Relaxed structures: amorphous SiO2/HfO2 with an oxide layer of 75% In and 25% Po

Each slab has the added oxide between SiO2 below and HfO2 above. Learned potentials melted, quenched and relaxed it. DFT then relaxed only its middle, for up to 12 steps.

A slab (Hf24In6O109Po2Si24), relaxed in r2SCAN:
165
Lattice="10.5 0 0 0 10.5 0 0 0 29" pbc="T T F"
O 5.676 0.878 5.143
O 5.989 3.707 5.276
O 4.788 8.552 5.359
O 7.83 5.786 5.551
O 5.156 6.067 5.906
Si 5.959 2.256 6.026
O -0.001 6.681 5.998
O 2.629 6.923 6.038
Si 5.198 10.013 5.962
Si 6.423 5.077 6.052
Si 4.192 7.309 6.265
O 2.158 2.069 6.42
O 1.403 4.589 6.415
Si 8.938 6.659 6.406
O 8.448 8.192 6.399
O 8.978 0.225 6.634
O 7.445 2.252 6.649
O 3.774 10.405 6.632
Si 1.363 6.176 6.738
O 10.113 2.678 6.941
O 6.44 9.789 6.984
O 4.737 2.256 7.126
Si 1.163 3.161 7.101
Si 3.377 1.341 7.215
Si 8.837 1.728 7.246
Si 8.029 9.513 7.191
O 6.666 4.734 7.646
O 8.926 6.031 7.916
O 4.245 7.67 7.863
O 1.363 6.406 8.366
O 6.693 7.176 8.487
Si 7.486 5.762 8.6
O 2.813 1.052 8.713
O 1.645 3.34 8.657
O 8.263 9.516 8.802
O 8.643 1.626 8.854
Si 5.213 7.354 9.103
O 10.053 7.933 9.544
Si 2.562 2.404 9.598
Si 0.842 6.946 9.829
O 4.831 6.004 9.915
O 3.956 3.082 10.042
O 7.694 5.047 9.99
O 5.117 8.633 10.1
Si 9.272 9.364 10.099
O 0.145 10.322 10.161
Si 7.991 1.589 10.345
O 6.463 2.133 10.409
O 2.052 7.588 10.6
O 1.7 1.935 10.88
O 8.225 0.064 10.99
O 0.189 5.855 10.986
Si 5.184 2.878 11.106
In 8.627 6.399 11.138
Si 1.108 0.479 11.257
In 3.57 8.618 11.337
Si 5.439 5.907 11.42
O 8.838 2.48 11.472
O 9.053 8.46 11.59
O 6.678 6.874 11.727
O 5.54 4.33 11.771
O 2.253 10.078 11.944
O 4.642 1.987 12.333
O 4.242 6.626 12.371
O 0.174 0.868 12.572
Si 9.416 1.897 12.856
O 8.697 5.573 13.041
In 0.308 5.29 13.107
Po 8.137 9.339 13.226
O 2.112 4.368 13.574
O 4.704 8.758 13.633
O 8.447 0.991 13.823
In 3.46 2.67 13.771
O 10.015 3.118 13.778
Si 4.671 7.083 13.908
O 9.984 9.166 14.082
O 6.044 6.29 14.24
Si 7.676 6.016 14.293
Po 1.399 10.122 14.42
O 3.515 0.577 14.463
O 8.218 7.545 14.61
O 6.181 0.173 14.739
Si 4.716 10.002 14.79
O 0.596 6.527 14.898
O 3.503 6.753 14.914
O 0.968 1.45 15.205
O 7.934 4.855 15.329
Si 10.472 2.743 15.37
O 3.804 3.792 15.411
Hf 2.281 5.259 15.512
Hf 7.492 1.052 16.013
O 0.768 3.953 15.973
Hf 9.781 7.861 15.994
O 9.135 2.411 16.214
O 0.999 9.216 16.169
O 4.409 9.293 16.172
O 6.569 2.727 16.441
O 8.511 9.594 16.378
In 4.968 3.938 17.093
Hf 8.199 4.274 17.245
O 9.11 6.321 17.156
O 3.067 5.219 17.422
O 6.666 0.328 17.765
O 2.777 0.565 17.753
O 6.456 5.227 17.796
O 10.228 8.334 18.174
Hf 4.298 9.448 18.155
Hf 1.177 9.819 18.237
O 9.915 0.556 18.317
O 9.859 4.331 18.466
Hf 8.387 9.62 18.456
O 5.607 8.112 18.568
O 2.659 8.536 18.618
O 4.662 2.765 18.841
O 7.845 2.803 18.837
Hf 9.68 6.418 19.184
O 1.815 3.241 19.34
Hf 2.717 5.047 19.337
O 8.072 7.854 19.328
Hf 2.969 1.631 19.435
Hf 6.401 1.618 19.401
In 9.945 2.424 19.398
Hf 6.37 6.544 19.413
O 4.63 0.306 19.814
O 4.594 5.548 19.923
O 1.062 5.918 19.868
O 7.869 0.299 19.997
O 1.361 0.399 19.953
O 8.07 5.479 19.967
O 2.851 1.625 21.559
O 6.351 1.629 21.56
O 9.843 1.63 21.561
O 2.852 6.875 21.559
O 6.349 6.878 21.558
O 9.843 6.879 21.559
O 2.855 4.349 21.751
O 6.356 4.352 21.756
O 9.855 4.353 21.756
O 2.856 9.6 21.752
O 6.356 9.602 21.757
O 9.854 9.604 21.756
Hf 1.106 0.216 22.044
Hf 4.606 0.216 22.044
Hf 8.104 0.219 22.048
Hf 1.105 5.466 22.043
Hf 4.605 5.467 22.043
Hf 8.104 5.469 22.046
Hf 2.855 2.88 23.143
Hf 6.355 2.881 23.146
Hf 9.854 2.883 23.145
Hf 2.856 8.129 23.142
Hf 6.356 8.129 23.145
Hf 9.854 8.132 23.144
O 1.102 1.587 23.513
O 4.606 1.586 23.516
O 8.1 1.59 23.52
O 1.102 6.837 23.511
O 4.605 6.835 23.515
O 8.1 6.839 23.518
O 1.108 4.028 23.57
O 4.603 4.028 23.57
O 8.106 4.031 23.572
O 1.108 9.277 23.569
O 4.605 9.277 23.57
O 8.107 9.28 23.572

A slab (Hf24In6O109Po2Si24), relaxed in r2SCAN:
165
Lattice="10.5 0 0 0 10.5 0 0 0 29" pbc="T T F"
O 1.223 1.496 5.236
O 0.797 4.043 5.229
O 8.543 4.627 5.205
O 10.306 6.548 5.227
O 3.434 2.932 5.521
O 5.775 4.204 5.466
O 0.224 9.252 5.565
Si 10.056 5 5.71
Si 1.808 2.898 5.845
Si 1.114 0.074 6.018
Si 7.151 4.893 6.029
O 6.842 6.506 6.061
O 2.092 7.518 6.057
Si 0.482 7.724 6.109
O 2.669 10.062 6.071
Si 4.738 3.371 6.423
O 4.549 8.046 6.367
Si 3.081 8.616 6.705
Si 5.918 7.465 6.998
O 5.706 2.26 7.194
O 10.038 4.964 7.341
O 0.391 0.531 7.386
O 1.788 3.089 7.483
O 7.397 4.171 7.476
O 6.677 8.809 7.48
O 8.363 1.619 7.571
O 4.088 4.281 7.62
O 0.072 7.45 7.685
Si 7.131 2.637 7.96
Si 9.507 0.617 8.193
O 1.87 5.605 8.345
O 5.611 6.534 8.291
O 2.691 8.867 8.27
O 8.942 9.605 8.298
Si 2.647 4.184 8.355
Si 0.286 5.98 8.365
Si 7.537 9.067 8.826
O 6.846 2.568 9.553
O 7.587 7.62 9.599
O 9.894 0.934 9.744
O 2.832 3.493 9.786
Si 6.207 6.758 9.787
Si 2.525 9.026 9.829
O 10.316 6.013 9.923
O 6.802 10.046 9.909
O 1.074 9.594 10.101
O 9.141 3.364 10.31
O 6.668 5.37 10.461
O 2.512 7.539 10.482
O 3.582 10.051 10.495
O 5.139 7.433 10.786
Si 10.362 10.32 10.83
Si 7.819 2.696 10.861
O 9.333 9.148 11.22
In 0.049 4.301 11.259
Si 3.091 3.667 11.365
Si 6.838 0.093 11.451
O 7.996 1.225 11.516
O 4.528 4.383 11.621
O 5.452 0.926 11.813
Si 6.099 4.746 11.829
In 9.855 7.324 11.754
O 1.952 4.693 11.874
O 2.958 2.279 12.117
O 7.052 3.492 12.094
Po 3.548 6.948 12.066
O 0.45 0.484 12.212
Po 3.637 0.346 12.372
O 9.51 5.518 12.577
O 7.065 9.599 12.652
O 1.37 7.341 12.842
O 4.022 8.692 13.047
O 6.023 5.823 13.05
O 9.893 2.651 13.198
Si 10.214 1.081 13.539
O 7.923 7.646 13.613
O 9.01 0.048 14.073
Si 6.92 6.527 14.237
Si 7.749 9.334 14.17
In 9.735 4.42 14.322
Si 1.337 6.99 14.435
O 1.044 5.378 14.74
O 0.722 1.146 14.859
O 7.718 5.238 14.891
O 6.313 9.831 14.984
O 3.799 0.483 15.098
O 2.818 7.096 15.135
O 0.258 7.923 15.124
In 4.117 8.748 15.144
O 5.917 7.18 15.357
O 8.244 8.664 15.725
O 7.501 1.706 15.832
O 5.403 3.055 15.971
O 9.361 3.491 16.136
Hf 7.342 3.732 16.241
Hf 5.695 0.824 16.285
In 9.502 1.337 16.296
Hf 2.24 1.29 16.409
In 2.039 5.193 16.619
O 2.743 3.26 16.715
Hf 9.843 8.076 16.892
Hf 6.628 8.362 17.028
O 4.754 9.317 17.023
O 9.867 10.018 17.155
O 0.443 6.214 17.434
O 2.133 10.09 17.39
O 6.981 10.287 17.647
O 4.088 1.383 17.683
O 0.597 1.657 17.715
O 6.679 4.831 17.686
O 3.821 5.333 17.705
Hf 4.664 3.444 17.752
O 8.191 7.269 17.863
O 6.447 2.363 18.321
O 5.784 7.417 18.738
Hf 3.631 9.934 18.809
O 0.091 8.373 18.908
Hf 0.326 10.49 18.92
O 3.07 8.086 19.005
Hf 7.174 6.022 19.24
Hf 7.082 0.833 19.384
Hf 3.909 6.424 19.416
Hf 0.303 6.467 19.444
O 8.974 0.201 19.784
O 2.03 5.522 19.831
O 9.079 5.471 19.827
O 2.064 0.006 19.917
O 5.455 5.074 19.911
O 5.429 10.379 19.862
O 0.248 1.278 21.534
O 3.754 1.274 21.529
O 7.259 1.274 21.529
O 0.257 6.53 21.543
O 3.764 6.529 21.534
O 7.258 6.527 21.538
O 0.255 4.003 21.732
O 3.758 4.001 21.72
O 7.257 3.999 21.729
O 0.253 9.249 21.735
O 3.754 9.249 21.728
O 7.257 9.246 21.73
Hf 2.008 5.12 22.018
Hf 5.508 5.118 22.017
Hf 9.005 5.119 22.024
Hf 2.004 10.366 22.017
Hf 5.506 10.363 22.011
Hf 9.004 10.366 22.018
Hf 0.254 2.531 23.118
Hf 3.756 2.531 23.11
Hf 7.255 2.526 23.115
Hf 0.255 7.782 23.128
Hf 3.757 7.78 23.121
Hf 7.255 7.779 23.124
O 2.004 1.239 23.485
O 5.507 1.235 23.48
O 9.002 1.236 23.491
O 2.009 3.679 23.54
O 5.503 3.677 23.541
O 9.003 3.678 23.548
O 2.014 6.488 23.493
O 5.507 6.485 23.494
O 9.005 6.487 23.5
O 2.005 8.931 23.548
O 5.505 8.928 23.544
O 9.003 8.93 23.552

A slab (Hf24In6O109Po2Si24), relaxed in r2SCAN:
165
Lattice="10.5 0 0 0 10.5 0 0 0 29" pbc="T T F"
O 4.267 8.167 5.101
O 4.216 2.88 5.229
O 5.078 5.465 5.154
O 3.462 0.288 5.344
O 9.48 2.924 5.541
O 1.594 2.156 5.623
O 6.843 3.628 5.593
O 1.657 8.867 5.74
Si 5.203 6.975 5.78
Si 3.172 1.799 5.9
Si 5.261 3.991 5.854
O 6.788 7.422 5.883
Si 3.259 9.254 5.851
O 10.28 0.239 5.976
O 8.656 5.58 6.064
O 9.494 8.159 6.112
Si 0.085 1.847 6.172
Si 8.335 3.964 6.168
Si 8.275 7.118 6.544
Si 0.212 9.227 6.463
O 4.516 6.729 7.22
O 3.715 9.208 7.422
O 3.427 1.845 7.511
O 4.916 3.97 7.467
O 8.313 3.641 7.749
O 0.013 2.103 7.774
O 0.502 9.185 8.082
O 8.092 7.309 8.164
Si 3.869 7.798 8.219
Si 4.4 2.756 8.44
Si 9.313 2.744 8.642
O 2.362 7.375 8.647
O 6.892 9.902 8.598
O 5.733 1.923 8.835
Si 0.891 7.848 9.117
O 0.199 6.339 9.201
Si 7.678 8.551 9.185
Si 6.898 0.894 9.337
O 8.36 1.582 9.266
O 4.629 8.225 9.554
O 3.671 3.333 9.705
O 10.05 3.728 9.694
O 8.959 9.282 9.82
Si 0.268 5.072 10.27
O 6.96 7.822 10.419
O 0.659 8.443 10.641
O 0.412 0.454 10.735
O 1.778 4.679 10.771
O 6.59 0.619 10.926
Si 5.411 7.686 10.874
Si 10.029 9.608 10.94
Si 2.911 3.577 11.105
O 4.93 6.274 11.307
O 2.222 2.124 11.447
O 9.992 5.514 11.589
Po 4.738 0.257 11.666
O 7.476 4.724 11.941
Si 1.28 0.984 11.986
O 5.12 8.844 12.029
O 4.002 3.635 12.263
O 9.184 9.997 12.346
In 5.584 4.877 12.636
Si 8.747 5.449 12.582
O 2.25 10.277 12.624
O 0.243 1.494 13.12
O 8.493 6.961 13.079
Si 9.277 0.778 13.43
O 5.219 0.827 13.504
O 8.2 1.995 13.453
O 0.502 8.586 13.805
O 9.184 4.508 13.913
Si 1.9 9.28 14.002
O 4.566 5.839 14.183
O 3.095 8.172 14.23
Si 8.107 3.338 14.44
O 1.739 5.835 14.44
Hf 9.071 8.256 14.411
O 6.603 3.989 14.547
Si 3.142 6.55 14.664
O 7.303 8.979 14.823
O 9.459 0.09 14.882
Po 3.771 1.469 14.927
O 1.93 10.451 15.146
In 0.323 5.068 15.767
O 9.462 6.855 15.796
In 0.348 1.305 15.945
O 8.718 2.926 15.87
O 4.272 3.155 15.937
O 1.257 3.163 15.954
In 5.779 8.613 16.037
Hf 5.39 5.008 16.07
O 4.48 0.122 16.205
O 3.635 6.465 16.224
O 6.535 6.612 16.471
O 6.737 4.343 17.529
O 1.707 1.123 17.628
In 2.769 3.3 17.645
O 9.431 4.974 17.619
Hf 8.515 6.944 17.647
O 9.677 1.357 17.714
O 1.613 5.266 17.688
O 4.469 8.474 17.67
O 9.635 8.696 17.701
O 7.13 8.725 17.77
O 7.166 1.369 17.862
Hf 8.326 3.098 17.913
O 1.976 8.5 17.935
O 4.301 4.856 18.034
Hf 3.247 10.276 18.138
Hf 3.136 6.77 18.209
Hf 8.422 10.279 18.298
O 3.962 1.777 18.453
Hf 0.556 1.484 19.347
Hf 0.353 4.993 19.302
Hf 5.901 5.071 19.314
O 9.831 6.797 19.314
Hf 0.505 8.518 19.317
Hf 5.79 8.479 19.348
In 5.735 1.454 19.372
O 9.757 3.199 19.432
O 7.184 6.629 19.503
O 4.623 6.784 19.61
O 4.619 10.086 19.588
O 1.791 3.264 19.669
O 9.882 10.27 19.703
O 6.958 3.306 19.794
O 1.825 6.693 19.828
O 1.911 10.283 19.808
O 7.186 10.107 19.879
O 0.714 1.473 21.456
O 5.964 1.47 21.456
O 0.714 4.971 21.458
O 5.961 4.972 21.458
O 0.714 8.472 21.455
O 5.964 8.468 21.455
O 3.242 1.472 21.657
O 8.494 1.469 21.656
O 3.242 4.975 21.656
O 8.492 4.967 21.657
O 3.243 8.473 21.654
O 8.492 8.47 21.654
Hf 2.131 3.223 21.941
Hf 7.381 3.218 21.942
Hf 2.131 6.724 21.941
Hf 7.381 6.719 21.94
Hf 2.131 10.221 21.941
Hf 7.382 10.22 21.941
Hf 4.717 1.471 23.043
Hf 9.97 1.468 23.044
Hf 4.716 4.972 23.044
Hf 9.968 4.967 23.043
Hf 4.719 8.47 23.042
Hf 9.967 8.468 23.042
O 0.765 3.22 23.414
O 6.012 3.22 23.413
O 0.765 6.722 23.414
O 6.016 6.723 23.415
O 0.765 10.22 23.414
O 6.014 10.223 23.412
O 3.571 3.224 23.469
O 8.824 3.217 23.468
O 3.574 6.724 23.468
O 8.825 6.718 23.465
O 3.573 10.221 23.468
O 8.824 10.218 23.467

A slab (Hf24In6O109Po2Si24), relaxed in r2SCAN:
165
Lattice="10.5 0 0 0 10.5 0 0 0 29" pbc="T T F"
O 6.141 0.869 5.124
O 4.824 8.987 5.245
O 5.346 5.989 5.302
O 8.602 1.873 5.41
O 6.362 3.542 5.35
O 3.577 0.885 5.744
Si 7.016 2.098 5.75
Si 4.957 0.007 5.852
O 0.947 1.643 5.884
O 10.083 3.88 5.873
O 9.335 6.486 5.934
Si 5.143 7.518 5.912
O 1.465 5.712 5.978
Si 9.977 2.309 6.219
Si 5.979 4.816 6.28
Si 10.425 5.354 6.43
O 6.708 7.78 6.392
O 1.809 9.721 6.536
Si 2.174 0.802 6.564
Si 7.979 6.825 6.81
O 3.753 7.246 6.775
O 7.331 5.355 6.999
Si 2.366 6.455 7.129
O 6.782 2.084 7.363
O 5.356 10.391 7.449
O 5.014 4.557 7.56
O 1.222 7.476 7.674
O 9.706 1.882 7.766
Si 1.21 9.049 7.884
O 10.347 5.186 8.045
O 8.545 7.534 8.13
Si 6.513 0.741 8.22
O 2.41 1.189 8.161
O 10.334 9.829 8.159
O 7.905 10.429 8.239
O 2.702 5.34 8.256
Si 9.359 0.531 8.6
Si 4.13 4.897 8.877
O 2.137 9.297 9.185
Si 0.008 4.52 9.52
O 4.563 6.346 9.46
Si 2.56 0.312 9.552
O 6.175 1.268 9.714
Si 8.162 7.882 9.695
O 1.052 3.288 9.793
O 6.559 7.79 9.849
O 4.546 3.763 9.919
O 8.993 4.078 9.869
O 9.237 1.225 10.043
Po 6.902 3.942 10.074
O 3.999 0.096 10.236
O 8.48 9.284 10.469
O 1.533 0.908 10.63
O 0.591 5.566 10.629
O 8.915 6.813 10.603
Si 5.474 6.898 10.65
Si 5.303 0.665 10.978
Si 1.225 2.416 11.174
O 6.361 5.586 11.252
Si 8.923 1.853 11.499
O 7.555 2.805 11.611
Si 10.081 6.353 11.631
O 6.201 10.036 11.719
O 4.606 7.659 11.76
Si 7.805 9.709 11.923
O 4.891 1.788 12.037
O 10.317 2.495 11.995
O 0.581 7.585 12.143
O 2.424 2.76 12.188
O 8.503 0.589 12.408
In 2.658 7.163 12.407
O 3.345 5.303 12.688
O 9.438 5.528 12.818
O 8.135 8.598 13.022
Si 3.651 2.139 13.064
Po 5.122 5.036 13.596
O 3.19 0.702 13.718
In 10.088 8.742 13.695
O 0.319 0.026 14.068
O 4.311 3.172 14.142
O 2.547 8.236 14.19
In 4.221 9.441 14.526
O 4.873 6.676 14.733
In 8.935 5.534 14.792
O 10.241 7.203 15.049
O 7.086 4.638 15.108
O 1.605 2.608 15.177
Hf 1.608 0.655 15.345
O 2.111 5.291 15.436
O 5.897 9.241 15.663
Si 1.313 3.981 15.935
O 10.19 4.306 15.891
Hf 1.639 7.204 15.907
O 3.353 10.489 16.106
O 0.972 9.23 16.482
In 5.352 7.184 16.683
In 6.651 3.67 16.921
O 3.327 7.849 17.094
O 5.916 1.629 17.204
Hf 6.549 10.171 17.335
O 5.161 5.197 17.35
O 0.792 6.319 17.517
O 1.357 0.891 17.622
O 1.367 3.674 17.572
O 8.352 5.736 17.586
O 8.526 0.216 17.661
O 8.459 3.075 17.728
O 6.818 8.128 17.94
Hf 2.951 9.763 17.913
Hf 9.934 4.522 18.028
Hf 10.32 9.798 18.118
O 4.858 10.076 18.389
O 9.59 8.212 18.924
Hf 8.034 6.958 19.085
O 1.559 8.879 19.064
Hf 4.938 1.599 19.195
Hf 8.495 1.76 19.238
Hf 1.581 2.241 19.173
O 3.465 3.135 19.156
O 6.074 3.286 19.187
Hf 4.735 4.829 19.246
Hf 1.258 6.956 19.324
O 10.217 3.074 19.462
O 10.121 0.573 19.713
O 2.999 0.688 19.657
O 6.755 0.69 19.707
O 10.044 5.787 19.729
O 2.971 5.88 19.698
O 6.446 5.871 19.79
O 1.308 1.857 21.394
O 4.802 1.859 21.392
O 8.31 1.856 21.391
O 1.307 7.106 21.389
O 4.802 7.108 21.389
O 8.31 7.106 21.386
O 1.312 4.578 21.585
O 4.809 4.582 21.584
O 8.312 4.58 21.578
O 1.311 9.83 21.583
O 4.81 9.833 21.583
O 8.311 9.831 21.584
Hf 6.561 0.448 21.875
Hf 10.062 0.448 21.876
Hf 3.06 0.451 21.876
Hf 3.06 5.699 21.875
Hf 6.562 5.698 21.87
Hf 10.062 5.697 21.871
Hf 1.311 3.113 22.978
Hf 4.81 3.116 22.975
Hf 8.312 3.114 22.971
Hf 1.31 8.361 22.974
Hf 4.809 8.365 22.973
Hf 8.311 8.361 22.972
O 3.059 1.823 23.348
O 6.559 1.824 23.343
O 10.061 1.821 23.346
O 3.058 7.072 23.344
O 6.56 7.072 23.338
O 10.06 7.069 23.341
O 3.063 4.265 23.405
O 6.563 4.264 23.398
O 10.059 4.263 23.401
O 3.061 9.514 23.402
O 6.56 9.512 23.401
O 10.061 9.511 23.403

A slab (Hf24In6O109Po2Si24), relaxed in r2SCAN:
165
Lattice="10.5 0 0 0 10.5 0 0 0 29" pbc="T T F"
O 1.266 4.502 5.135
O 0.423 7.21 5.244
O 9.204 5.132 5.312
O 2.024 1.841 5.461
O 6.231 4.824 5.5
O 1.295 9.807 5.528
O 7.524 7.031 5.569
O 6.347 9.361 5.65
Si 0.225 5.643 5.7
O 9.134 9.117 5.683
O 3.734 3.728 5.844
Si 7.704 5.474 5.907
Si 2.143 3.384 5.964
Si 0.193 8.676 5.968
Si 7.675 8.526 6.13
O 3.873 10.435 6.052
Si 2.305 0.413 6.194
Si 4.957 4.532 6.529
Si 5.14 9.681 6.725
O 4.251 5.845 7.167
O 0.579 5.734 7.293
O 1.551 3.405 7.506
O 7.866 5.01 7.455
O 4.654 8.32 7.464
O 0.396 8.59 7.56
O 5.615 3.677 7.745
O 2.048 0.667 7.778
O 7.579 8.41 7.756
O 5.914 10.472 7.927
O 7.849 2.363 8.194
Si 7.139 3.821 8.274
Si 4.088 7.032 8.254
Si 1.022 4.642 8.418
O 2.556 7.418 8.605
Si 7.001 9.549 8.75
Si 1.189 8.236 8.908
O 10.239 3.755 9.024
O 8.265 10.472 9.145
Si 2.137 0.576 9.37
Si 7.947 1.497 9.528
O 4.838 6.527 9.62
O 1.655 9.57 9.74
O 1.342 5.399 9.82
O 0.049 7.565 9.824
O 3.63 0.918 9.933
O 7.05 4.136 9.858
O 1.111 1.644 9.979
O 6.483 1.685 10.173
Si 10.47 2.737 10.244
O 6.474 8.959 10.191
O 9.116 1.924 10.566
Si 0.141 6.223 10.725
O 4.772 4.022 10.755
Si 6.166 3.126 10.955
Si 4.84 5.62 10.996
O 9.185 5.788 11.189
Si 4.143 0.967 11.483
O 0.422 3.589 11.533
O 3.477 6.085 11.779
Si 6.205 9.383 11.75
O 4.701 9.988 11.851
O 5.226 2.012 12.117
O 0.932 6.704 12.066
O 7.369 0.017 12.153
O 7.235 3.334 12.2
O 5.947 5.914 12.175
O 2.804 1.325 12.275
In 7.943 5.191 12.739
Si 2.223 6.104 12.787
Po 9.754 9.623 12.812
O 6.35 8.33 12.944
Si 0.566 3.668 13.123
O 1.189 10.068 13.231
O 1.854 4.641 13.441
Si 1.919 0.999 13.54
Po 7.11 1.478 13.62
O 0.814 2.165 13.65
O 9.687 4.193 13.756
In 4.88 7.201 13.788
O 9.104 0.716 13.994
O 2.719 7.092 13.967
O 9.534 8.219 14.123
O 2.717 0.959 14.936
O 7.358 4.872 14.85
O 6.561 0.15 15.011
O 4.6 5.883 15.376
O 4.531 8.729 15.427
O 4.375 3.138 15.644
O 0.276 6.122 15.641
In 9.452 4.471 15.854
In 2.452 6.116 15.9
In 2.63 9.584 15.921
O 0.443 9.863 15.864
In 10.087 1.223 15.989
Hf 5.813 4.488 16.075
Hf 10.218 8.006 16.148
O 0.828 2.876 16.214
O 8.415 2.577 16.318
O 7.919 7.997 16.349
Hf 6.248 9.178 16.299
Hf 2.793 2.577 16.651
O 1.819 7.893 16.703
O 2.624 4.637 17.323
O 2.682 0.559 17.453
O 6.26 0.198 17.695
O 9.128 5.376 17.748
O 6.349 5.631 17.702
O 9.194 0.513 17.803
O 5.961 3.125 17.823
Hf 7.553 1.791 18.031
O 5.876 8.193 18.109
Hf 7.814 7.055 18.239
O 9.769 8.162 18.155
O 3.187 2.655 18.801
O 0.693 3.185 19.229
Hf 2.376 4.483 19.342
Hf 6.158 4.458 19.346
Hf 2.559 0.871 19.361
O 7.977 3.174 19.41
Hf 9.675 4.383 19.444
Hf 9.459 9.754 19.356
Hf 6.105 9.642 19.461
O 7.814 8.482 19.686
O 4.293 5.213 19.842
O 0.722 0.216 19.886
O 4.341 0.198 19.916
O 7.694 0.476 19.869
O 0.786 5.658 19.904
O 7.729 5.718 19.921
O 2.527 4.368 21.556
O 6.03 4.36 21.559
O 9.527 4.363 21.556
O 2.522 9.614 21.556
O 6.028 9.611 21.561
O 9.518 9.614 21.559
O 2.525 6.891 21.742
O 6.024 6.884 21.749
O 9.522 6.888 21.746
O 2.527 1.638 21.757
O 6.027 1.635 21.764
O 9.525 1.639 21.76
Hf 0.774 0.524 22.045
Hf 0.773 5.773 22.034
Hf 4.273 5.771 22.04
Hf 7.774 5.769 22.04
Hf 4.275 0.524 22.052
Hf 7.776 0.521 22.053
Hf 2.527 3.11 23.142
Hf 6.029 3.106 23.146
Hf 9.529 3.109 23.144
Hf 2.523 8.354 23.135
Hf 6.025 8.352 23.14
Hf 9.523 8.353 23.138
O 0.776 4.399 23.507
O 4.274 4.397 23.511
O 7.779 4.397 23.514
O 0.77 9.643 23.51
O 4.27 9.642 23.514
O 7.773 9.641 23.519
O 0.778 1.958 23.573
O 4.276 1.958 23.578
O 7.778 1.956 23.581
O 0.775 7.203 23.561
O 4.271 7.202 23.566
O 7.774 7.2 23.566

A slab (Hf24In6O109Po2Si24), relaxed in r2SCAN:
165
Lattice="10.5 0 0 0 10.5 0 0 0 29" pbc="T T F"
O 4.432 2.27 5.234
O 1.666 3.479 5.351
O 6.175 0.134 5.52
O 9.395 3.806 5.579
O 7.003 2.709 5.652
O 8.606 9.774 5.903
Si 5.783 1.675 5.962
Si 3.135 2.977 5.968
O 7.207 5.324 6.194
O 6.801 7.912 6.176
O 0.163 8.031 6.226
Si 0.353 3.848 6.303
Si 7.929 3.869 6.305
Si 7.053 9.508 6.346
O 0.58 0.2 6.46
O 3.737 4.37 6.533
Si 10.016 9.482 6.643
O 2.503 6.864 6.679
O 0.433 5.36 6.92
O 2.725 1.775 6.973
Si 6.63 6.561 7.081
Si 0.928 6.899 7.132
Si 3.577 5.791 7.278
O 0.365 2.667 7.449
O 5.041 6.431 7.37
Si 1.262 1.297 7.463
O 5.627 1.62 7.596
O 8.175 3.65 7.892
O 6.676 9.743 7.919
O 9.646 9.429 8.211
O 7.392 6.573 8.526
Si 6.426 0.661 8.654
O 2.892 5.455 8.71
O 0.65 7.372 8.688
O 1.536 0.612 8.891
O 7.923 1.244 8.916
Si 8.156 2.792 9.304
Si 10.237 8.504 9.386
Si 8.162 6.538 9.927
O 5.561 0.524 10.002
O 1.274 4.166 9.951
O 9.273 5.367 9.99
O 9.573 2.843 10.102
Si 2.475 5.229 10.218
O 8.991 7.902 10.206
O 3.269 9.728 10.213
Si 1.816 10.423 10.322
O 7.014 3.133 10.45
Si 10.284 4.221 10.525
O 0.633 9.28 10.478
O 3.783 4.587 10.942
O 5.61 8.659 10.979
Si 4.701 10.01 10.96
O 7.053 6.394 11.07
O 1.998 6.477 11.127
O 1.569 0.784 11.666
Si 6.195 7.496 11.92
Si 6.901 3.109 12.098
O 0.099 4.505 12.11
Si 4.498 5.082 12.294
O 4.37 0.04 12.426
O 4.919 6.63 12.44
O 5.727 4.112 12.565
O 8.294 3.564 12.698
In 0.9 6.367 12.798
O 6.513 1.724 12.905
O 7.176 8.047 13.066
Po 10.251 9.941 13.11
O 10.09 7.765 13.344
In 2.796 0.957 13.391
O 3.398 4.954 13.487
O 9.65 1.474 13.715
Hf 9.927 3.497 13.76
O 1.693 2.788 13.903
O 1.376 10.044 14.281
Si 5.842 1.528 14.384
Si 2.426 4.11 14.474
O 9.114 5.362 14.517
O 4.294 1.873 14.563
O 1.117 5.126 14.587
Hf 8.118 7.248 14.612
O 9.172 9.616 14.867
O 6.107 10.472 14.893
O 6.602 6.124 15.061
In 8.658 1.136 15.506
O 6.846 2.348 15.49
O 3.295 4.067 15.82
O 9.897 3.162 15.887
In 4.835 5.694 15.866
Hf 10.136 5.348 16.247
O 9.731 7.292 16.209
O 7.169 8.462 16.182
O 3.229 6.915 16.29
Si 6.305 9.817 16.351
In 0.085 9.171 16.553
O 9.935 0.639 17.1
O 7.302 0.374 17.189
O 5.448 4.196 17.314
O 4.988 9.476 17.256
O 1.1 4.469 17.416
In 3.504 2.846 17.456
O 1.908 1.554 17.73
Hf 6.696 2.599 17.693
O 8.721 5.118 17.655
O 1.794 9.091 17.738
O 5.049 1.533 17.795
Hf 0.145 2.517 17.774
Hf 3.615 7.921 17.92
O 5.424 6.817 17.956
Po 7.692 7.573 18.205
O 8.655 2.444 18.36
O 9.344 8.949 18.416
Hf 8.643 0.228 19.033
O 3.438 4.084 19.117
Hf 5.203 0.022 19.229
Hf 1.96 0.064 19.222
Hf 5.214 5.182 19.192
O 6.914 9.166 19.241
Hf 1.579 5.144 19.307
O 6.748 3.801 19.399
Hf 8.715 4.44 19.494
O 3.269 6.554 19.516
O 3.61 9.281 19.484
O 0.042 0.912 19.626
O 0.122 3.614 19.558
O 6.894 1.184 19.706
O 10.467 6.266 19.698
O 3.503 1.227 19.779
O 7.127 6.257 19.798
O 1.727 0 21.363
O 5.228 0.004 21.363
O 8.734 0 21.363
O 1.726 5.25 21.364
O 5.224 5.253 21.362
O 8.734 5.251 21.363
O 1.726 2.528 21.559
O 5.223 2.531 21.556
O 8.724 2.529 21.561
O 1.723 7.778 21.562
O 5.222 7.78 21.559
O 8.72 7.777 21.561
Hf 3.474 1.417 21.846
Hf 6.972 1.419 21.848
Hf 10.475 1.415 21.846
Hf 3.472 6.668 21.848
Hf 6.971 6.667 21.849
Hf 10.472 6.665 21.849
Hf 1.726 4.002 22.948
Hf 5.223 4.003 22.947
Hf 8.727 4.002 22.948
Hf 1.724 9.253 22.948
Hf 5.223 9.253 22.948
Hf 8.724 9.252 22.948
O 3.473 0.048 23.319
O 6.975 0.047 23.318
O 10.475 0.045 23.321
O 3.473 5.298 23.321
O 6.975 5.296 23.318
O 10.476 5.296 23.323
O 3.476 2.856 23.373
O 6.972 2.857 23.372
O 10.475 2.856 23.37
O 3.474 8.107 23.374
O 6.969 8.106 23.376
O 10.471 8.105 23.373
